Relaxed surfaces of ScTeSe (P-1)

Miller indices refer to the conventional cell with roughly a = 4.0 Å, b = 5.5 Å, c = 7.7 Å, alpha = 70.5°, beta = 77.0°, gamma = 88.0°. A slab's termination, or an adsorbate's site, needn't be the most stable one. Unless it was free, the lattice is the bulk crystal's, which may come from another functional.

A (11-1) slab (10 Sc, 10 Se and 10 Te atoms), relaxed in r2SCAN+rVV10:
30
Lattice="6.6759 0 0 -1.1864 9.0585 0 0 0 27.0652" pbc="T T F"
Te 2.999 7.517 6.697
Se 2.932 2.692 8.186
Sc 4.082 0.401 8.718
Se 6.26 1.803 8.817
Te 4.372 6.801 8.964
Sc 4.908 3.908 9.402
Te 0.555 8.225 10.021
Sc 1.625 2.362 10.414
Se 0.484 4.787 10.673
Sc 2.552 6.468 11.532
Se 3.674 4.004 11.671
Te 3.584 0.406 11.756
Te 6.411 1.474 12.523
Sc 6.041 4.572 13.071
Se 4.902 6.975 13.108
Se 1.479 6.268 13.957
Sc 0.34 8.671 13.994
Te 1.156 2.71 14.543
Te 3.984 3.778 15.309
Se 3.893 0.181 15.394
Sc 3.829 6.775 15.533
Se -0.779 8.456 16.392
Sc 5.942 1.822 16.651
Te 5.825 5.017 17.044
Sc 2.66 0.276 17.663
Te 2.008 6.441 18.101
Se 1.307 2.381 18.248
Sc 3.485 3.783 18.347
Se 4.635 1.492 18.879
Te 3.382 5.726 20.368

A (001) slab (8 Sc, 8 Se and 8 Te atoms), relaxed in r2SCAN+rVV10 with the first 8 atoms held:
24
Lattice="5.5449 0 0 -0.4915 8.1207 0 0 0 28.5984" pbc="T T F"
Sc 3.668 1.54 12.252
Sc 3.422 5.6 12.252
Te 4.576 3.618 14.299
Te 4.33 7.678 14.299
Te 2.188 0.402 14.677
Te 1.942 4.462 14.677
Sc 3.095 2.48 16.725
Sc 2.85 6.54 16.725
Te 1.815 4.043 7.279
Te 0.272 1.781 7.759
Te -0.225 5.832 7.848
Sc 0.694 3.782 9.964
Sc 0.542 7.854 9.967
Se 3.286 7.706 10.351
Se 3.498 3.615 10.572
Se 0.862 1.73 11.681
Se 0.644 5.858 11.69
Se 0.092 6.311 17.09
Se 0.341 2.317 17.497
Se 3.254 0.36 18.494
Se 2.986 4.467 18.506
Sc 0.547 0.033 18.895
Sc 0.215 4.575 18.959
Te 0.107 6.409 20.992

A (213) slab (14 Sc, 14 Se and 14 Te atoms), relaxed in r2SCAN+rVV10 with the first 18 atoms held:
42
Lattice="8.0956 0 0 3.1665 11.1379 0 0 0 27.2532" pbc="T T F"
Sc 5.188 2.273 11.328
Te 9.788 8.22 11.252
Se 6.739 11.119 11.66
Se 3.042 3.548 12.172
Sc 1.427 1.255 12.505
Te 8.09 6.446 12.581
Te 7.478 3.478 12.962
Sc 6.044 8.669 13.038
Se 4.429 6.377 13.371
Se 3.899 9.944 13.883
Sc 2.284 7.651 14.215
Te 5.78 1.704 14.291
Sc 3.735 3.927 14.748
Te 8.334 9.874 14.673
Se 2.12 1.635 15.081
Se 1.589 5.202 15.593
Sc 8.07 2.909 15.925
Te 6.637 8.1 16.001
Te 0.956 0.587 7.319
Se 7.957 9.055 8.077
Sc 9.522 11.098 8.351
Se 4.513 1.612 8.714
Te 1.65 5.222 8.817
Sc 6.136 10.581 9.176
Te 8.758 2.501 9.381
Sc 7.445 6.833 9.78
Se 5.809 4.734 9.91
Se 5.248 8.268 10.4
Sc 3.73 5.93 10.827
Te 7.344 0.155 10.935
Te 5.913 5.028 16.319
Sc 4.598 10.39 16.427
Se 3.081 8.053 16.854
Se 7.448 0.448 17.343
Sc 8.98 9.487 17.473
Te 4.5 2.681 17.872
Sc 2.192 5.74 18.077
Te 6.678 11.099 18.436
Se 8.744 3.571 18.54
Sc 6.902 5.222 18.902
Se 8.468 7.266 19.176
Te 4.206 4.595 19.934

A (01-1) slab (12 Sc, 12 Se and 12 Te atoms), relaxed in r2SCAN+rVV10:
36
Lattice="4.0678 0 0 -1.8456 10.43 0 0 0 35.6694" pbc="T T F"
Te 1.66 2.501 7.731
Se -0.206 6.749 7.73
Sc -0.251 4.348 9.027
Sc 1.812 7.729 9.112
Te 1.427 0.083 9.306
Se 1.798 5.44 10.372
Se -0.26 2.713 11.233
Te 0.039 8.442 11.458
Sc 0.017 0.187 12.244
Sc 1.741 3.817 12.562
Te -0.335 6.06 13.3
Se 2.008 1.252 13.66
Se 2.154 8.965 14.673
Te 0.607 4.258 15.287
Sc 0.072 10.093 15.949
Sc 2.596 6.482 16.019
Te -0.123 1.852 16.831
Se 0.52 7.634 17.294
Se 2.578 4.867 18.375
Te 0.999 0.219 18.838
Sc 3.026 2.408 19.72
Sc 0.502 6.019 19.65
Te 2.492 8.243 20.382
Se 0.944 3.536 20.997
Se 2.936 0.819 22.009
Te -0.634 6.441 22.369
Sc 1.357 8.684 23.107
Sc 0.859 1.884 23.425
Te 3.06 4.059 24.211
Se -0.709 9.788 24.437
Se 1.301 7.061 25.298
Te 3.517 1.988 26.363
Sc 1.287 4.772 26.558
Sc -0.718 8.153 26.642
Se -0.763 5.752 27.939
Te 1.438 10.001 27.938

A (01-1) slab (12 Sc, 12 Se and 12 Te atoms), relaxed in r2SCAN+rVV10:
36
Lattice="4.0678 0 0 -1.8456 10.43 0 0 0 35.6694" pbc="T T F"
Se -0.268 6.707 7.699
Te 1.619 2.444 7.75
Sc -0.296 4.299 9.007
Sc 1.737 7.689 9.069
Te 1.312 0.018 9.323
Se 1.76 5.413 10.349
Se -0.291 2.691 11.232
Te 0.082 8.438 11.47
Sc 0.025 0.174 12.257
Sc 1.709 3.809 12.549
Te -0.351 6.059 13.276
Se 2.009 1.25 13.668
Se 2.157 8.962 14.682
Te 0.591 4.262 15.284
Sc 2.602 6.481 16.018
Sc 0.072 10.097 15.956
Te -0.113 1.858 16.824
Se 0.524 7.632 17.296
Se 2.575 4.869 18.373
Te 0.989 0.213 18.845
Sc 3.026 2.404 19.714
Sc 0.496 6.02 19.651
Te 2.508 8.239 20.385
Se 0.941 3.539 20.988
Se 2.934 0.821 22.001
Te -0.619 6.442 22.393
Sc 1.39 8.692 23.12
Sc 0.851 1.898 23.413
Te 3.016 4.063 24.2
Se -0.678 9.81 24.437
Se 1.339 7.088 25.32
Te 3.632 2.053 26.346
Sc 1.361 4.812 26.6
Sc -0.673 8.202 26.663
Te 1.48 10.057 27.919
Se -0.702 5.794 27.97

A (101) slab (16 Sc, 16 Se and 16 Te atoms), relaxed in r2SCAN+rVV10 with the first 22 atoms held:
48
Lattice="7.6737 0 0 -3.1396 10.6361 0 0 0 30.0148" pbc="T T F"
Te -0.388 2.649 11.877
Te -1.958 7.967 11.877
Se 3.175 5.311 12.596
Se 1.605 10.629 12.596
Sc 4.472 2.765 13.061
Sc 2.902 8.083 13.061
Sc 0.958 4.589 13.823
Sc -0.612 9.907 13.823
Se 2.255 2.043 14.288
Se 0.685 7.361 14.288
Te 5.818 4.705 15.007
Te 4.248 10.024 15.007
Te 5.93 1.992 15.655
Te 4.36 7.31 15.655
Se 1.819 4.655 16.375
Se 0.25 9.973 16.375
Sc 3.116 2.108 16.84
Sc 1.546 7.426 16.84
Sc -0.397 3.933 17.602
Sc -1.967 9.251 17.602
Se 0.899 1.387 18.067
Se -0.67 6.705 18.067
Te 0.951 6.571 7.307
Te 0.509 3.894 7.891
Te -0.674 8.709 8.075
Se 6.196 0.107 8.51
Se 4.473 5.872 8.686
Sc 4.3 8.597 9.351
Sc 5.742 3.771 9.516
Sc 2.28 5.218 9.949
Sc 1.028 10.341 9.99
Se 3.588 2.61 10.388
Se 2.047 7.904 10.584
Te -1.846 10.607 11.023
Te -0.473 5.4 11.346
Te 2.91 9.261 18.741
Te 4.469 3.487 19.108
Te 3.134 6.477 19.253
Se 0.736 4.196 20.021
Se -1.233 9.415 20.236
Sc 0.323 7.084 20.529
Sc 1.824 1.66 20.575
Te 4.646 1.04 21.043
Sc 4.381 8.122 21.174
Sc 6.404 3.441 21.448
Se -1.716 6.111 21.955
Te 1.896 8.976 22.393
Se 0.29 1.744 22.547

A (101) slab (24 Sc, 24 Se and 24 Te atoms), relaxed in r2SCAN+rVV10 with the first 22 atoms held:
72
Lattice="7.6737 0 0 -3.1396 10.6361 0 0 0 37.5721" pbc="T T F"
Te 5.93 1.992 15.655
Te 4.36 7.31 15.655
Se 1.819 4.655 16.375
Se 0.25 9.973 16.375
Sc 3.116 2.108 16.84
Sc 1.546 7.426 16.84
Sc -0.397 3.933 17.602
Sc -1.967 9.251 17.602
Se 0.899 1.387 18.067
Se -0.67 6.705 18.067
Te 4.462 4.049 18.786
Te 2.893 9.367 18.786
Te 4.575 1.336 19.434
Te 3.005 6.654 19.434
Se 0.464 3.998 20.153
Se -1.106 9.316 20.153
Sc 1.761 1.452 20.618
Sc 0.191 6.77 20.618
Sc 5.921 3.277 21.38
Sc 4.351 8.595 21.38
Se 7.218 0.731 21.845
Se 5.648 6.049 21.845
Te 0.963 6.571 7.295
Te 0.48 3.887 7.812
Te -0.67 8.688 8.098
Se 3.08 10.611 8.452
Se 4.448 5.872 8.626
Sc 4.311 8.531 9.366
Sc 5.742 3.811 9.468
Sc 2.243 5.195 9.879
Sc 1.073 10.282 9.974
Se 3.605 2.54 10.264
Se 2.052 7.846 10.613
Te -1.794 10.602 11.015
Te -0.465 5.403 11.326
Te -0.425 2.638 11.752
Te -1.993 8 11.942
Se 3.19 5.203 12.487
Se 1.735 10.587 12.578
Sc 4.454 2.724 12.911
Sc 2.901 8.048 13.105
Sc 1.019 4.527 13.817
Sc -0.514 9.894 13.792
Se 2.281 2.013 14.248
Se 0.686 7.328 14.302
Te 5.887 4.63 14.906
Te 4.373 9.984 14.969
Te 1.606 8.698 22.515
Te 3.132 3.357 22.634
Te 1.649 6.029 23.183
Te 3.096 0.682 23.308
Se -0.889 3.343 23.947
Se -2.473 8.722 23.975
Sc 0.319 0.834 24.357
Sc -1.131 6.158 24.37
Sc 4.562 2.667 25.241
Sc 2.973 7.957 25.231
Se 4.314 5.493 25.629
Se 5.814 0.137 25.672
Te 0.184 8.004 26.296
Te 1.732 2.233 26.688
Te 0.459 5.209 26.797
Se 5.7 2.968 27.626
Se 3.722 8.168 27.834
Sc 5.292 5.839 28.1
Sc 6.779 0.424 28.156
Te -1.211 10.434 28.618
Sc 1.659 6.858 28.74
Sc 3.675 2.194 29.033
Se 3.248 4.865 29.528
Te -0.817 7.712 29.959
Se 5.245 0.504 30.128

A (213) slab (14 Sc, 14 Se and 14 Te atoms), relaxed in r2SCAN+rVV10 with the first 16 atoms held:
42
Lattice="8.0956 0 0 3.1665 11.1379 0 0 0 26.4895" pbc="T T F"
Sc 5.188 2.273 10.946
Se 6.739 11.119 11.279
Se 3.042 3.548 11.791
Sc 1.427 1.255 12.123
Te 8.09 6.446 12.199
Te 7.478 3.478 12.581
Sc 6.044 8.669 12.656
Se 4.429 6.377 12.989
Se 3.899 9.944 13.501
Sc 2.284 7.651 13.833
Te 5.78 1.704 13.909
Te 8.334 9.874 14.291
Sc 3.735 3.927 14.366
Se 2.12 1.635 14.699
Se 1.589 5.202 15.211
Sc 8.07 2.909 15.544
Se 7.372 8.464 7.426
Te 3.048 7.311 7.489
Te 0.557 0.4 7.592
Sc 9.474 9.708 8.236
Se 4.839 0.863 8.304
Te 1.535 5.199 8.38
Sc 6.12 10.341 8.802
Sc 7.256 6.646 9.378
Se 5.695 4.549 9.456
Te 7.702 0.318 10.183
Se 5.27 8.211 10.216
Sc 3.648 6.023 10.279
Te 9.737 8.321 10.902
Te 6.687 8 15.588
Sc 4.681 10.297 16.21
Te 5.555 4.865 16.306
Se 3.058 8.109 16.273
Se 7.563 0.634 17.034
Sc 9.168 9.675 17.111
Sc 2.209 5.979 17.688
Te 6.793 11.122 18.11
Se 8.419 4.32 18.186
Sc 6.95 6.612 18.253
Te 4.605 4.782 18.897
Te 5.281 9.01 19.001
Se 9.052 7.857 19.063
